Relaxed point defects in Sr2Au3Ga2 (Cmcm)

Each is one defect in a periodic cell, named by the atoms that it adds and removes. Nearby atoms may have rearranged, and its site needn't be the most stable one. Unless it was free, the lattice is the bulk crystal's, which may come from another functional.

One interstitial H atom (Au18Ga12HSr12), relaxed in r2SCAN with the lattice free:
43
Lattice="0 -0.4279 7.787 6.4698 -10.1325 0.5667 0 20.265 -1.1333" pbc="T T T"
Au 0.002 8.857 -0.133
Au 4.318 8.857 -0.133
Au 2.16 -1.34 0.471
Ga 2.16 3.327 0.812
Ga 6.452 3.423 0.798
Sr 2.16 6.578 1.041
Sr 6.467 6.649 1.109
Ga 4.338 -6.71 1.364
Sr 2.16 10.96 1.415
Au 2.16 14.263 1.39
Sr 4.323 -3.483 1.676
Sr 0.024 0.83 1.989
Sr 4.296 0.83 1.989
Au 0.001 4.124 2.026
Au 4.32 4.124 2.026
Au 0.008 8.613 2.679
Au 4.312 8.613 2.679
Ga 0.031 13.683 2.906
Ga 2.16 16.237 3.108
Au 2.16 -1.528 3.283
Ga 2.16 3.572 3.46
Ga 4.326 6.148 3.656
Au 0.001 11.212 3.866
Au 4.32 11.212 3.866
Ga 4.289 -6.582 4.039
Ga 6.463 -3.985 4.223
Au 2.16 1.085 4.455
Au 0.006 15.671 4.577
Sr 0.006 18.989 4.566
Au 2.16 5.625 5.103
Sr 2.16 8.884 5.139
Sr 2.16 13.15 5.478
Au 4.314 -4.594 5.71
Sr 4.314 -1.276 5.7
Ga 2.16 16.369 5.778
Sr 0.051 3.064 6.052
Sr 4.269 3.064 6.053
Ga 4.341 6.313 6.305
Au 4.342 10.986 6.692
Ga 6.449 -3.82 6.872
Au 2.16 0.762 7.249
Au 6.448 0.854 7.258
H 2.16 4.009 7.331

One Sr vacancy (Au24Ga16Sr15), relaxed in r2SCAN:
55
Lattice="-8.7578 0 7.5136 -8.7578 0 -7.5136 -24.0839 -9.9008 0" pbc="T T T"
Sr -28.466 -8.99 -5.635
Au -24.073 -5.47 -5.635
Sr -17.504 -3.072 -5.635
Ga -26.264 -6.111 -4.231
Ga -21.885 -5.909 -4.225
Au -10.961 -1.284 -4.187
Au -15.323 -1.244 -4.194
Ga -19.854 -3.823 -3.405
Au -30.633 -8.637 -3.324
Au -26.269 -8.63 -3.338
Ga -15.362 -3.746 -3.249
Au -13.141 -4.367 -1.969
Sr -28.449 -6.788 -1.898
Sr -24.08 -6.781 -1.876
Sr -19.691 -6.788 -1.858
Au -17.514 -4.359 -1.865
Sr -17.52 -1.068 -1.884
Sr -13.14 -1.088 -1.856
Sr -8.762 -1.068 -1.873
Au -21.899 -4.367 -1.788
Ga -19.682 -3.772 -0.499
Ga -24.12 -3.746 -0.508
Au -35.027 -8.63 -0.419
Au -26.269 -8.58 -0.427
Au -21.875 -8.637 -0.432
Au -30.641 -8.517 -0.413
Ga -11.097 -3.823 -0.352
Ga -15.18 -3.826 -0.342
Au -15.322 -1.361 0.442
Au -10.975 -1.356 0.444
Au -19.719 -1.284 0.43
Au -6.565 -1.244 0.437
Ga -26.269 -6.064 0.461
Ga -21.89 -6.13 0.481
Ga -17.506 -6.111 0.474
Ga -30.642 -5.909 0.468
Sr -32.835 -8.775 1.878
Sr -28.462 -8.769 1.878
Sr -24.073 -8.843 1.878
Au -24.084 -5.553 1.878
Au -19.7 -5.61 1.878
Au -28.46 -5.448 1.878
Sr -21.9 -3.125 1.878
Sr -17.538 -3.11 1.878
Ga -26.269 -6.064 3.296
Ga -21.89 -6.13 3.276
Au -15.322 -1.361 3.314
Au -10.975 -1.356 3.313
Ga -15.18 -3.826 4.099
Au -26.269 -8.58 4.184
Au -30.641 -8.517 4.17
Ga -19.682 -3.772 4.256
Sr -24.08 -6.781 5.633
Au -17.514 -4.359 5.622
Sr -13.14 -1.088 5.613

One Au vacancy (Au23Ga16Sr16), relaxed in r2SCAN:
55
Lattice="-8.7578 0 7.5136 -8.7578 0 -7.5136 -24.0839 -9.9008 0" pbc="T T T"
Sr -17.457 -3.052 -5.673
Sr -28.457 -8.823 -5.639
Au -24.088 -5.527 -5.58
Ga -26.318 -6.082 -4.204
Ga -21.85 -6.075 -4.211
Au -10.95 -1.309 -4.183
Au -15.328 -1.306 -4.126
Au -30.641 -8.608 -3.346
Au -26.297 -8.606 -3.328
Ga -19.679 -3.826 -3.326
Ga -15.322 -3.837 -3.294
Sr -24.079 -6.839 -1.922
Sr -19.686 -6.812 -1.851
Au -21.89 -4.379 -1.915
Au -17.515 -4.368 -1.858
Sr -17.547 -1.081 -1.879
Sr -13.105 -1.085 -1.877
Sr -8.715 -1.089 -1.86
Sr -28.484 -6.832 -1.829
Au -13.132 -4.379 -1.847
Au -30.649 -8.753 -0.46
Ga -24.08 -3.843 -0.481
Ga -19.736 -3.801 -0.481
Ga -15.328 -3.798 -0.469
Ga -10.932 -3.811 -0.458
Au -35.003 -8.604 -0.423
Au -26.255 -8.598 -0.422
Au -21.894 -8.599 -0.437
Au -19.761 -1.295 0.422
Au -15.333 -1.295 0.416
Au -10.907 -1.298 0.428
Ga -30.666 -6.146 0.514
Ga -26.238 -6.08 0.452
Ga -21.916 -6.091 0.453
Ga -17.493 -6.099 0.483
Au -28.434 -5.512 1.848
Au -19.72 -5.522 1.839
Sr -21.953 -3.057 1.845
Sr -32.841 -8.795 1.89
Sr -28.435 -8.782 1.885
Sr -24.082 -8.809 1.879
Au -24.079 -5.517 1.904
Sr -17.535 -3.094 1.861
Sr -13.134 -3.089 1.871
Ga -26.274 -6.077 3.308
Ga -21.873 -6.085 3.295
Au -15.337 -1.316 3.318
Au -10.952 -1.307 3.332
Au -30.619 -8.591 4.156
Au -26.25 -8.608 4.196
Ga -19.728 -3.833 4.202
Ga -15.34 -3.812 4.215
Au -17.527 -4.383 5.625
Sr -24.055 -6.826 5.655
Sr -13.186 -1.093 5.652

One Ga vacancy (Au24Ga15Sr16), relaxed in r2SCAN:
55
Lattice="-8.7578 0 7.5136 -8.7578 0 -7.5136 -24.0839 -9.9008 0" pbc="T T T"
Sr -28.417 -8.841 -5.653
Au -24.068 -5.615 -5.442
Sr -17.42 -3.223 -5.367
Ga -21.763 -6.056 -4.251
Ga -26.335 -6.096 -4.196
Au -10.944 -1.371 -4.173
Au -30.703 -8.645 -3.34
Au -26.297 -8.58 -3.332
Ga -19.647 -3.632 -3.033
Sr -19.541 -6.713 -1.953
Au -21.926 -4.369 -1.967
Sr -28.58 -6.804 -1.925
Sr -24.072 -6.8 -1.926
Sr -8.73 -1.068 -1.878
Sr -17.552 -0.948 -1.844
Sr -13.059 -0.94 -1.846
Au -13.019 -4.254 -1.687
Au -17.64 -4.207 -1.418
Ga -15.289 -3.388 -1.001
Au -34.945 -8.595 -0.486
Au -30.755 -8.615 -0.485
Au -26.301 -8.639 -0.452
Au -21.828 -8.518 -0.431
Ga -24.065 -3.822 -0.434
Ga -10.761 -3.795 -0.389
Ga -19.989 -3.828 -0.248
Ga -26.301 -6.094 0.271
Ga -21.806 -6.02 0.346
Ga -30.801 -6.134 0.445
Au -15.29 -1.225 0.415
Ga -17.427 -6.149 0.541
Au -19.86 -1.331 0.488
Au -10.82 -1.306 0.5
Au -6.599 -1.338 0.472
Au -24.082 -5.693 1.648
Au -28.485 -5.638 1.67
Sr -28.507 -8.905 1.835
Sr -24.089 -8.925 1.844
Sr -17.491 -3.139 1.797
Sr -13.102 -3.144 1.828
Sr -32.841 -8.855 1.869
Au -19.706 -5.543 1.907
Sr -22.103 -3.191 2.241
Ga -26.287 -6.357 2.942
Ga -21.934 -6.288 3.074
Au -15.325 -1.327 3.249
Au -6.623 -1.083 3.299
Au -10.938 -1.289 3.353
Au -26.236 -8.657 4.158
Ga -15.33 -3.77 4.202
Au -30.573 -8.459 4.251
Ga -19.686 -3.808 4.273
Sr -24.136 -6.502 5.441
Au -17.474 -4.399 5.585
Sr -13.2 -1.08 5.65
